Relaxed surfaces of Ti6N (P-31m)

Miller indices refer to the conventional cell with roughly a = 5.1 Å, c = 4.7 Å. A slab's termination, or an adsorbate's site, needn't be the most stable one. Unless it was free, the lattice is the bulk crystal's, which may come from another functional.

A (10-10) slab (2 N and 12 Ti atoms), relaxed in r2SCAN:
14
Lattice="4.7518 0 0 0 5.1144 0 0 0 22.0252" pbc="T T F"
Ti 1.157 1.054 7.441
Ti 3.595 4.061 7.441
N 0 0 8.695
Ti 3.519 1.683 8.856
Ti 1.233 3.432 8.856
Ti 1.189 0.828 10.254
Ti 3.562 4.287 10.254
Ti 3.562 1.729 11.771
Ti 1.189 3.385 11.771
Ti 1.233 0.875 13.169
Ti 3.519 4.24 13.169
N 0 2.557 13.33
Ti 3.595 1.504 14.584
Ti 1.157 3.611 14.584

A (10-10) slab with Cl added as an adsorbate (1 Cl, 4 N and 24 Ti atoms), relaxed in r2SCAN with the first 14 atoms held:
29
Lattice="4.7518 5.1144 0 -4.7518 5.1144 0 0 0 22.0252" pbc="T T F"
Ti -1.157 4.061 6.191
Ti 3.595 4.061 6.191
Ti -3.595 6.168 6.191
Ti 1.157 6.168 6.191
N 0 0 7.445
N 0 5.114 7.445
Ti -1.233 1.683 7.606
Ti 1.233 3.432 7.606
Ti -1.233 6.797 7.606
Ti 1.233 8.546 7.606
Ti -1.189 4.287 9.004
Ti 3.562 4.287 9.004
Ti -3.562 5.942 9.004
Ti 1.189 5.942 9.004
Ti -1.201 1.726 10.51
Ti 1.183 3.39 10.507
Ti -1.186 6.832 10.519
Ti 1.191 8.491 10.552
Ti -1.258 4.234 11.947
Ti 3.502 4.243 11.925
Ti -3.527 5.989 11.871
N -0.01 2.559 12.029
Ti 1.225 6.013 11.954
N -0.029 7.684 12.114
Ti 1.129 3.521 13.334
Ti -1.226 6.637 13.334
Ti -1.125 1.553 13.355
Ti 1.098 8.877 13.386
Cl 1.346 6.65 14.591

A (10-10) slab with Cl added as an adsorbate (1 Cl, 4 N and 24 Ti atoms), relaxed in r2SCAN with the first 14 atoms held:
29
Lattice="4.7518 5.1144 0 -4.7518 5.1144 0 0 0 22.0252" pbc="T T F"
Ti -1.157 4.061 6.191
Ti 3.595 4.061 6.191
Ti -3.595 6.168 6.191
Ti 1.157 6.168 6.191
N 0 0 7.445
N 0 5.114 7.445
Ti -1.233 1.683 7.606
Ti 1.233 3.432 7.606
Ti -1.233 6.797 7.606
Ti 1.233 8.546 7.606
Ti -1.189 4.287 9.004
Ti 3.562 4.287 9.004
Ti -3.562 5.942 9.004
Ti 1.189 5.942 9.004
Ti -1.195 1.734 10.511
Ti 1.18 3.391 10.535
Ti -1.179 6.838 10.535
Ti 1.196 8.495 10.511
Ti 3.517 4.258 11.865
Ti -3.514 5.97 11.863
Ti -1.234 4.213 11.97
Ti 1.237 6.016 11.97
N 0.006 2.544 12.073
N -0.003 7.684 12.073
Ti -1.133 1.473 13.328
Ti 1.136 8.755 13.327
Ti 1.258 3.441 13.408
Ti -1.256 6.788 13.408
Cl 2.372 2.553 15.426

A (10-10) slab with OH added as an adsorbate (1 H, 4 N, 1 O and 24 Ti atoms), relaxed in r2SCAN with the first 14 atoms held:
30
Lattice="4.7518 5.1144 0 -4.7518 5.1144 0 0 0 22.0252" pbc="T T F"
Ti -1.157 4.061 6.191
Ti 3.595 4.061 6.191
Ti -3.595 6.168 6.191
Ti 1.157 6.168 6.191
N 0 0 7.445
N 0 5.114 7.445
Ti -1.233 1.683 7.606
Ti 1.233 3.432 7.606
Ti -1.233 6.797 7.606
Ti 1.233 8.546 7.606
Ti -1.189 4.287 9.004
Ti 3.562 4.287 9.004
Ti -3.562 5.942 9.004
Ti 1.189 5.942 9.004
Ti -1.18 1.715 10.518
Ti -1.212 6.838 10.51
Ti 1.2 8.504 10.506
Ti 1.178 3.377 10.552
Ti 1.196 5.975 11.847
Ti 3.499 4.251 11.913
Ti -1.264 4.236 11.983
Ti -3.539 6.019 11.999
N -0.012 7.675 12.014
N -0.035 2.558 12.164
Ti -1.347 1.512 13.294
Ti 1.139 8.622 13.321
Ti 1.184 3.695 13.387
Ti -1.162 6.724 13.354
O 1.809 1.962 14.266
H -3.501 6.302 14.506

A (10-10) slab with OH added as an adsorbate (1 H, 4 N, 1 O and 24 Ti atoms), relaxed in r2SCAN with the first 14 atoms held:
30
Lattice="4.7518 5.1144 0 -4.7518 5.1144 0 0 0 22.0252" pbc="T T F"
Ti -1.157 4.061 6.191
Ti 3.595 4.061 6.191
Ti -3.595 6.168 6.191
Ti 1.157 6.168 6.191
N 0 0 7.445
N 0 5.114 7.445
Ti -1.233 1.683 7.606
Ti 1.233 3.432 7.606
Ti -1.233 6.797 7.606
Ti 1.233 8.546 7.606
Ti -1.189 4.287 9.004
Ti 3.562 4.287 9.004
Ti -3.562 5.942 9.004
Ti 1.189 5.942 9.004
Ti -1.189 6.836 10.485
Ti 1.208 8.515 10.51
Ti -1.208 1.736 10.568
Ti 1.195 3.435 10.55
Ti 3.534 4.225 11.784
Ti -3.523 5.993 11.902
Ti -1.219 4.248 11.985
N -0.022 7.714 12.002
N 0.014 2.568 12.103
Ti 1.196 6.09 12.066
Ti -1.233 6.737 13.296
Ti 1.038 8.812 13.322
Ti -1.099 1.505 13.384
Ti 1.24 3.595 13.367
O 2.095 5.388 14.055
H 1.417 5.978 14.469
